Relaxed structures: Pnnm RuAs2(001) on P63/mmc MoS2(0001)

1 cell of RuAs2(001) on 4 of MoS2(0001), with [100] along [1-100]; the film is strained by +2.5% and +1.3% in the plane and −0.9% along its normal. The learned potential PET-MAD placed the film on the substrate, for up to three pairs of terminations. DFT then relaxed up to 6 Å on each side of the interface, with the rest of the substrate held and the rest of the film rigid, and the same atoms of each slab alone.

The interface (30 As, 16 Mo, 15 Ru and 32 S atoms), relaxed in r2SCAN+rVV10:
93
Lattice="0 5.4989 0 -6.3495 0 0 0 0 57.6" pbc="T T F"
S -4.763 0.918 6.58
S -1.589 0.918 6.58
S -3.176 3.667 6.58
S -0.001 3.667 6.58
Mo -3.177 1.833 8.136
Mo -0.002 1.833 8.136
Mo -4.764 4.583 8.136
Mo -1.59 4.583 8.136
S -4.764 0.918 9.691
S -1.589 0.918 9.691
S -3.177 3.668 9.691
S -0.002 3.668 9.691
S -3.175 1.833 12.741
S 0 1.833 12.741
S -4.762 4.582 12.741
S -1.587 4.582 12.741
Mo -4.762 0.916 14.297
Mo -1.587 0.916 14.297
Mo -3.175 3.666 14.297
Mo 0 3.666 14.297
S -3.175 1.833 15.852
S 0 1.833 15.852
S -4.762 4.582 15.852
S -1.587 4.582 15.852
S -4.762 0.916 18.942
S -1.587 0.916 18.942
S -3.175 3.666 18.942
S 0 3.666 18.942
Mo -3.175 1.833 20.498
Mo 0 1.833 20.498
Mo -4.762 4.582 20.498
Mo -1.587 4.582 20.498
S -4.762 0.916 22.054
S -1.587 0.916 22.054
S -3.175 3.666 22.054
S 0 3.666 22.054
S -6.322 1.829 25.124
S -3.158 1.819 25.094
S -4.798 4.583 25.091
S -1.575 4.554 25.116
Mo -3.237 3.666 26.619
Mo -4.75 0.889 26.67
Mo -1.555 0.908 26.66
Mo -6.317 3.647 26.695
S -1.635 4.553 28.134
S -3.152 1.84 28.15
S -6.302 1.741 28.324
S -4.833 4.637 28.342
Ru -5.644 0.441 30.465
As -3.351 1.352 30.576
As -1.549 4.994 30.585
As -0.139 2.232 31.877
As -4.797 4.136 31.863
Ru -2.461 3.184 31.96
Ru -5.64 0.437 33.419
As -3.324 1.365 33.434
As -1.607 5.01 33.439
As -0.135 2.249 34.885
Ru -2.464 3.187 34.879
As -4.792 4.123 34.882
Ru -5.639 0.435 36.373
As -3.314 1.37 36.374
As -1.612 5.003 36.373
As -0.14 2.255 37.855
Ru -2.463 3.189 37.856
As -4.79 4.117 37.855
Ru -5.639 0.435 39.339
As -3.314 1.37 39.34
As -1.612 5.003 39.339
As -0.14 2.255 40.821
Ru -2.463 3.189 40.822
As -4.79 4.117 40.822
Ru -5.639 0.435 42.305
As -3.314 1.37 42.306
As -1.612 5.003 42.305
As -0.14 2.255 43.787
Ru -2.463 3.189 43.788
As -4.79 4.117 43.787
Ru -5.639 0.435 45.271
As -3.314 1.37 45.272
As -1.612 5.003 45.271
As -0.133 2.252 46.752
Ru -2.462 3.186 46.762
As -4.789 4.124 46.753
Ru -5.638 0.435 48.208
As -3.322 1.358 48.225
As -1.601 5.009 48.226
As -0.133 2.25 49.745
Ru -2.464 3.182 49.705
As -4.788 4.123 49.746
Ru -5.64 0.435 51.024
As -3.354 1.315 51.112
As -1.576 5.052 51.109

The strained slab of Pnnm RuAs2(001) alone (30 As and 15 Ru atoms), relaxed in r2SCAN+rVV10:
45
Lattice="0 5.4989 0 -6.3495 0 0 0 0 33.6" pbc="T T F"
Ru -5.62 0.435 6.548
As -3.342 1.311 6.487
As -1.549 5.058 6.487
As -0.133 2.216 7.871
Ru -2.445 3.184 7.911
As -4.758 4.152 7.871
Ru -5.62 0.435 9.412
As -3.299 1.371 9.384
As -1.592 4.999 9.383
As -0.123 2.249 10.867
Ru -2.445 3.185 10.861
As -4.769 4.119 10.867
Ru -5.62 0.434 12.35
As -3.295 1.369 12.351
As -1.593 5.002 12.35
As -0.122 2.253 13.832
Ru -2.445 3.188 13.833
As -4.772 4.116 13.833
Ru -5.62 0.434 15.316
As -3.295 1.369 15.317
As -1.593 5.002 15.316
As -0.122 2.253 16.798
Ru -2.445 3.188 16.799
As -4.772 4.116 16.799
Ru -5.62 0.434 18.282
As -3.295 1.369 18.283
As -1.593 5.002 18.282
As -0.122 2.253 19.764
Ru -2.445 3.188 19.765
As -4.772 4.116 19.765
Ru -5.62 0.434 21.248
As -3.295 1.369 21.249
As -1.593 5.002 21.248
As -0.115 2.251 22.729
Ru -2.443 3.185 22.739
As -4.77 4.123 22.73
Ru -5.619 0.434 24.185
As -3.304 1.357 24.202
As -1.582 5.008 24.203
As -0.114 2.249 25.722
Ru -2.445 3.181 25.682
As -4.77 4.122 25.723
Ru -5.622 0.434 27.001
As -3.335 1.314 27.089
As -1.558 5.051 27.086
